Relaxed structures: C2/c LaNbO4(110) on R-3 TiNb3O6(11-20)

2 cells of LaNbO4(110) on 1 of TiNb3O6(11-20), with [1-10] along [1-10-1]; the film is strained by +2.4% and −3.0% in the plane and +0.5% along its normal. The learned potential PET-MAD placed the film on the substrate, for up to three pairs of terminations. DFT then relaxed up to 6 Å on each side of the interface, with the rest of the substrate held and the rest of the film rigid, and the same atoms of each slab alone.

The strained slab of C2/c LaNbO4(110) alone (16 La, 16 Nb and 64 O atoms), relaxed in r2SCAN+rVV10:
96
Lattice="6.6211 0 0 -2.814 9.9192 0 0 0 32" pbc="T T F"
O 5.449 1.272 6.516
O 0.732 6.232 6.516
La 1.843 4.061 6.853
La 3.746 9.02 6.853
O 4.147 4.033 7.124
O -0.57 8.991 7.122
O 2.693 1.863 7.482
O 4.595 6.823 7.481
Nb 4.966 2.474 7.803
Nb 0.248 7.434 7.802
O 0.062 3.259 8.127
O 1.965 8.219 8.127
O 0.375 0.275 8.761
O 2.279 5.235 8.762
Nb 2.139 0.919 9.018
Nb 4.043 5.878 9.017
O 4.433 1.574 9.437
O -0.285 6.533 9.435
O 4.769 4.368 9.911
O 0.051 9.327 9.911
O 1.875 2.28 10.245
O 3.779 7.239 10.244
La 0.528 4.361 10.35
La 2.432 9.321 10.35
La 3.82 2.852 11.625
La -0.898 7.812 11.625
O 0.587 0.013 11.702
O 2.491 4.972 11.702
O -0.388 2.9 12.146
O 1.516 7.859 12.146
O 4.678 0.662 12.472
O -0.039 5.622 12.472
Nb 0.372 1.344 12.969
Nb 2.276 6.304 12.969
O 2.089 1.992 13.212
O 3.993 6.952 13.212
O 4.296 3.986 13.771
O -0.421 8.945 13.771
Nb -0.602 4.619 14.016
Nb 1.302 9.579 14.016
O 6.431 0.343 14.514
O 1.713 5.303 14.514
O 0.155 3.066 14.847
O 2.059 8.026 14.847
O 3.904 1 15.276
O -0.814 5.96 15.276
La 2.578 3.114 15.35
La -2.139 8.073 15.35
La 5.836 1.6 16.652
O 4.517 3.717 16.716
La 1.119 6.559 16.652
O -0.201 8.677 16.716
O 1.638 1.645 17.16
O 3.541 6.604 17.16
O 1.986 4.366 17.486
O 3.89 9.326 17.486
Nb 2.397 0.089 17.983
Nb 4.301 5.049 17.983
O 4.114 0.737 18.226
O -0.603 5.697 18.226
O -0.299 2.731 18.786
O 1.604 7.69 18.786
Nb 1.424 3.364 19.03
Nb 3.327 8.323 19.03
O 3.739 4.047 19.528
O -0.979 9.007 19.528
O 2.181 1.811 19.861
O 4.084 6.771 19.861
O 1.212 4.705 20.29
O 3.115 9.664 20.29
La 4.604 1.859 20.364
La -0.114 6.818 20.364
La 1.269 0.345 21.643
La 3.173 5.305 21.643
O -0.086 2.438 21.747
O 1.818 7.397 21.747
O 3.642 0.315 22.059
O -1.076 5.275 22.059
O 3.971 3.113 22.558
O -0.747 8.073 22.558
Nb -0.331 3.793 22.98
Nb 1.572 8.752 22.98
O 1.417 4.474 23.233
O 3.32 9.434 23.233
O 1.731 1.433 23.854
O 3.635 6.392 23.854
Nb 3.437 2.229 24.194
Nb -1.281 7.188 24.194
O 5.74 2.83 24.505
O 1.022 7.789 24.505
O 4.264 0.681 24.876
O -0.453 5.641 24.876
La -0.052 0.662 25.139
La 1.851 5.622 25.139
O 2.946 3.447 25.463
O -1.772 8.407 25.463
